Relaxed crystal structures

Pr2(O2)3 (R-3c), relaxed in r2SCAN:
{"group": "R-3c", "cell": {"a": 6.074, "c": 20.086}, "sites": [["Pr", "12c", 0, 0, 0.3699], ["O", "36f", 0.3283, 0.0649, 0.2829]]}

Pr2O2(O2) (C2/c), relaxed in r2SCAN:
{"group": "C2/c", "cell": {"a": 10.475, "b": 6.45, "c": 6.587, "beta": 125.63}, "sites": [["Pr", "8f", 0.1178, 0.7265, 0.0943], ["O", "8f", 0.139, 0.6087, 0.7584], ["O", "8f", 0.0784, 1.0762, 0.8755]]}

RbPrO2 (Cmcm), relaxed in r2SCAN:
{"group": "Cmcm", "cell": {"a": 3.622, "b": 14.102, "c": 12.596}, "sites": [["Rb", "4a", 0, 0, 0], ["Rb", "4c", 0, 0.4597, 0.25], ["Pr", "8f", 0, 0.2168, 0.1219], ["O", "4c", 0, 0.7827, 0.25], ["O", "4c", 0, 0.0976, 0.25], ["O", "8f", 0, 0.341, -0.0163]]}

Pr2O3 (P63/mmc), relaxed in r2SCAN:
{"group": "P6_3/mmc", "cell": {"a": 3.828, "c": 12.875}, "sites": [["Pr", "4f", "1/3", "2/3", 0.1213], ["O", "4f", "1/3", "2/3", 0.9328], ["O", "2b", 0, 0, 0.25]]}

Pr6O8(O2) (P1), relaxed in r2SCAN:
{"group": "P1", "cell": {"a": 3.949, "b": 3.875, "c": 19.144, "alpha": 90.26, "beta": 88.88, "gamma": 120.77}, "sites": [["Pr", "1a", 0, 0, 0], ["Pr", "1a", 0.3271, 0.6711, 0.1617], ["Pr", "1a", 0.0627, 0.6818, 0.3339], ["Pr", "1a", 0.7195, -0.0025, 0.4947], ["Pr", "1a", 0.0465, 0.687, 0.6516], ["Pr", "1a", 0.6868, 0.009, 0.8125], ["O", "1a", 0.3254, 0.6727, 0.0348], ["O", "1a", 0.9739, -0.0069, 0.1267], ["O", "1a", 0.5107, 0.3, 0.2476], ["O", "1a", 0.7371, -0.0014, 0.3688], ["O", "1a", 0.0602, 0.6745, 0.4605], ["O", "1a", 0.3824, 0.3423, 0.5731], ["O", "1a", 0.7053, 0.0102, 0.6855], ["O", "1a", 0.0347, 0.6842, 0.7781], ["O", "1a", 0.3569, 0.3451, 0.8853], ["O", "1a", 0.6691, 0.3417, 0.9274]]}

Pr2O3 (C2/c), relaxed in r2SCAN:
{"group": "C2/c", "cell": {"a": 4.042, "b": 6.409, "c": 13.021, "beta": 99.23}, "sites": [["Pr", "8f", 0.0784, 0.3267, 0.1214], ["O", "8f", 0.9691, 0.3225, 0.9319], ["O", "4e", 0, 1.0297, 0.25]]}

PrTaO4 (P2/c), relaxed in r2SCAN:
{"group": "P2/c", "cell": {"a": 5.28, "b": 5.648, "c": 5.46, "beta": 96.74}, "sites": [["Pr", "2e", 0, 0.7648, 0.25], ["Ta", "2f", 0.5, 0.315, 0.25], ["O", "4g", 0.277, 0.4388, 0.4911], ["O", "4g", 0.2583, 0.0961, 0.1134]]}
